Relaxed point defects in CsK7Si8 (P4122)

Each is one defect in a periodic cell, named by the atoms that it adds and removes. Nearby atoms may have rearranged, and its site needn't be the most stable one. Unless it was free, the lattice is the bulk crystal's, which may come from another functional.

Si in place of one K atom (Cs4K27Si33, charge -1), loosely relaxed in r2SCAN+rVV10:
64
Lattice="10.5401 0 0 0 10.5401 0 0 0 17.4306" pbc="T T T"
K 5.338 1.247 0.052
K 10.437 4.055 0.067
K 5.323 6.183 0.124
K 9.792 10.437 0.956
Si 2.043 1.764 1.309
Si 8.482 6.97 1.409
Si 3.307 3.802 1.468
Si 7.002 8.877 1.47
K 3.724 9.256 2.146
Cs 7.193 3.354 2.23
K 1.199 6.729 2.235
Si 6.666 7.069 2.993
Si 3.612 2.07 3.107
Si 1.553 3.363 3.061
Si 8.583 8.481 3.282
K 0.846 0.201 4.241
K 6.325 0.129 4.35
K 4.136 5.3 4.389
K 9.334 5.275 4.418
Si 3.463 8.632 5.609
Si 1.42 7.337 5.699
Si 8.819 2.097 5.768
Si 6.766 3.353 5.885
K 3.814 1.4 6.507
K 1.282 3.965 6.514
Cs 6.734 6.91 6.555
K 9.186 9.367 6.586
Si 3.168 6.958 7.314
Si 1.875 9.003 7.397
Si 7.176 1.585 7.458
Si 8.434 3.654 7.582
K 10.474 1.192 8.723
K 5.171 4.296 8.717
K 10.465 6.423 8.729
K 5.181 9.46 8.702
Si 3.23 1.605 9.957
Si 1.906 3.639 9.969
Si 8.512 8.986 10.049
Si 7.236 6.944 10.187
K 6.618 1.445 10.793
K 1.233 9.33 10.842
K 9.102 3.98 10.948
Cs 3.664 6.891 11.031
Si 3.649 3.329 11.578
Si 1.639 2.01 11.741
Si 8.967 7.37 11.812
Si 6.908 8.661 11.822
K 9.435 0.119 13.046
K 4.265 0.159 12.969
K 1.033 5.162 13.027
K 6.392 5.368 13.094
Si 6.943 2.128 14.177
Si 9.023 3.364 14.354
Si 1.821 8.419 14.412
Si 3.912 7.188 14.773
Cs 3.674 3.5 15.2
K 6.813 9.257 15.321
K 1.164 1.069 15.477
K 9.284 6.787 15.46
Si 7.239 3.763 15.916
Si 3.606 9.289 15.88
Si 8.458 1.703 15.99
Si 1.984 6.451 15.951
Si 1.599 8.547 16.859

Si in place of one K atom (Cs4K27Si33, charge -3), loosely relaxed in r2SCAN+rVV10:
64
Lattice="10.5401 0 0 0 10.5401 0 0 0 17.4306" pbc="T T T"
K 5.346 1.152 0.011
K 10.479 4.219 0.019
Si 8.875 8.449 0.045
Si 2.088 1.703 1.396
Si 3.3 3.783 1.497
Si 7.198 9.154 1.621
Si 8.567 6.774 1.687
K 9.391 0.844 1.815
K 1.15 6.997 1.873
K 3.862 9.256 2.117
Cs 6.931 3.583 2.241
Si 6.495 7.183 2.885
Si 1.487 3.365 3.034
Si 3.568 2.145 3.242
Si 8.458 8.373 3.548
K 1.023 0.091 4.332
K 4.038 5.394 4.32
K 6.292 0.153 4.395
K 9.448 5.253 4.381
Si 3.576 8.685 5.643
Si 8.899 2.032 5.737
Si 1.524 7.398 5.653
Si 6.874 3.329 5.877
K 1.38 3.983 6.431
Cs 6.768 6.85 6.447
K 3.927 1.441 6.581
K 9.239 9.335 6.662
Si 3.257 6.964 7.272
Si 1.968 9.001 7.419
Si 7.304 1.614 7.505
Si 8.6 3.668 7.5
K 0.052 1.188 8.689
K 5.333 4.308 8.698
K 0.041 6.423 8.656
K 5.332 9.461 8.673
Si 2.091 3.636 9.842
Si 3.368 1.574 9.958
Si 8.642 9.001 9.982
Si 7.355 6.959 10.055
K 1.331 9.347 10.842
K 6.725 1.376 10.905
K 9.264 3.954 10.895
Cs 3.803 6.909 10.865
Si 3.758 3.329 11.546
Si 1.714 2.063 11.643
Si 9.11 7.321 11.65
Si 7.072 8.618 11.769
K 1.257 5.228 13.021
K 6.437 5.303 13.006
K 4.211 0.145 13.099
K 9.663 0.12 13.241
Si 2.024 8.413 14.089
Si 6.944 2.059 14.268
Si 8.983 3.371 14.297
Si 3.978 7.056 14.42
K 9.447 6.669 14.97
K 6.749 9.288 15.13
Cs 3.389 3.362 15.29
Si 7.235 3.81 15.889
Si 3.546 8.842 15.94
Si 2.138 6.898 15.956
Si 8.528 1.789 16.061
K 0.747 10.359 16.426
K 5.528 6.379 17.314

Si in place of one K atom (Cs4K27Si33, charge +2, atomic moments summing to 0.4 μB), relaxed in r2SCAN+rVV10:
64
Lattice="10.5401 0 0 0 10.5401 0 0 0 17.4306" pbc="T T T"
K 0.109 9.48 0.012
K 5.323 6.497 0.107
Si 1.766 1.899 0.892
Si 8.396 7.206 1.223
Si 2.832 3.968 1.335
Si 0.475 4.003 1.439
Si 7.147 9.265 1.489
K 3.81 9.343 2.071
Cs 6.734 3.857 2.214
K 9.176 1.329 2.349
K 1.224 6.953 2.28
Si 6.749 7.393 2.959
Si 1.622 2.761 3.128
Si 8.812 8.615 3.132
K 9.376 5.28 4.33
K 4.106 5.379 4.346
K 0.899 10.381 4.515
K 6.36 10.442 4.574
Si 3.511 8.58 5.569
Si 8.877 1.957 5.726
Si 1.502 7.22 5.718
Si 6.78 3.18 5.792
K 1.286 3.894 6.576
Cs 6.831 6.767 6.571
K 9.218 9.219 6.709
K 3.81 1.323 6.751
Si 3.307 6.884 7.272
Si 7.243 1.486 7.443
Si 1.965 8.881 7.412
Si 8.468 3.569 7.474
K 0.014 1.109 8.754
K 5.295 4.181 8.774
K 0.047 6.331 8.763
K 5.314 9.326 8.756
Si 2.112 3.572 9.986
Si 3.357 1.491 10.096
Si 8.664 8.819 10.097
Si 7.347 6.804 10.205
K 6.758 1.294 10.801
K 1.384 9.236 10.843
K 9.266 3.87 10.922
Cs 3.807 6.797 10.957
Si 1.642 1.969 11.718
Si 3.724 3.206 11.75
Si 7.034 8.532 11.843
Si 9.06 7.188 11.863
K 4.392 10.489 13.012
K 1.241 5.346 13.076
K 9.616 10.302 13.069
K 6.504 5.335 13.198
Si 7.265 2.002 14.4
Si 1.859 8.512 14.406
Si 9.354 3.147 14.521
Si 3.927 7.307 14.617
K 1.587 1.19 14.904
K 6.971 8.881 15.319
Cs 3.709 3.852 15.375
K 9.806 6.219 15.837
Si 3.559 9.245 15.972
Si 8.673 1.299 16.179
Si 7.66 3.55 16.218
Si 2.326 7.224 16.407
Si 10.232 2.986 16.843
K 5.339 1.17 17.303

Si in place of one K atom (Cs4K27Si33, charge -2, atomic moments summing to 0.4 μB), loosely relaxed in r2SCAN+rVV10:
64
Lattice="10.5401 0 0 0 10.5401 0 0 0 17.4306" pbc="T T T"
Si 8.979 8.565 0.5
Si 2.084 1.696 1.429
Si 3.286 3.788 1.511
Si 8.551 6.47 1.488
Si 6.977 9.311 1.539
K 9.355 1.051 1.927
K 1.211 6.835 1.944
K 3.748 9.241 2.098
Cs 6.838 3.532 2.22
Si 6.589 7.204 2.726
Si 8.744 8.422 2.972
Si 1.501 3.363 3.065
Si 3.581 2.153 3.253
K 1.089 0.09 4.305
K 4.141 5.409 4.311
K 6.267 0.136 4.422
K 9.467 5.218 4.359
Si 1.575 7.383 5.618
Si 3.616 8.677 5.637
Si 8.883 2.02 5.674
Si 6.871 3.336 5.854
K 1.427 3.988 6.443
Cs 6.846 6.887 6.414
K 9.292 9.325 6.49
K 3.91 1.447 6.613
Si 3.289 6.949 7.26
Si 1.992 8.99 7.394
Si 7.306 1.607 7.467
Si 8.626 3.643 7.451
K 0.052 1.173 8.675
K 5.348 4.285 8.708
K 0.062 6.421 8.659
K 5.336 9.453 8.7
Si 2.093 3.638 9.84
Si 3.357 1.569 9.977
Si 8.638 8.958 9.973
Si 7.347 6.925 10.111
K 1.326 9.356 10.838
K 6.725 1.382 10.898
K 9.258 3.945 10.897
Cs 3.785 6.908 10.87
Si 3.748 3.34 11.552
Si 1.707 2.084 11.657
Si 9.114 7.322 11.699
Si 7.073 8.625 11.792
K 1.204 5.279 13.024
K 6.411 5.293 13.031
K 4.227 0.127 13.095
K 9.677 0.185 13.208
Si 1.978 8.458 14.118
Si 6.942 2.07 14.283
Si 8.983 3.387 14.351
Si 3.921 7.075 14.422
Cs 3.355 3.365 15.235
K 9.356 6.727 15.21
K 6.836 9.262 15.327
Si 7.211 3.81 15.92
Si 3.541 8.878 15.939
Si 2.108 6.953 15.995
Si 8.498 1.786 16.096
K 0.758 10.407 16.494
K 5.214 1.237 17.403
K 0.07 4.08 17.397
K 5.268 6.225 17.358
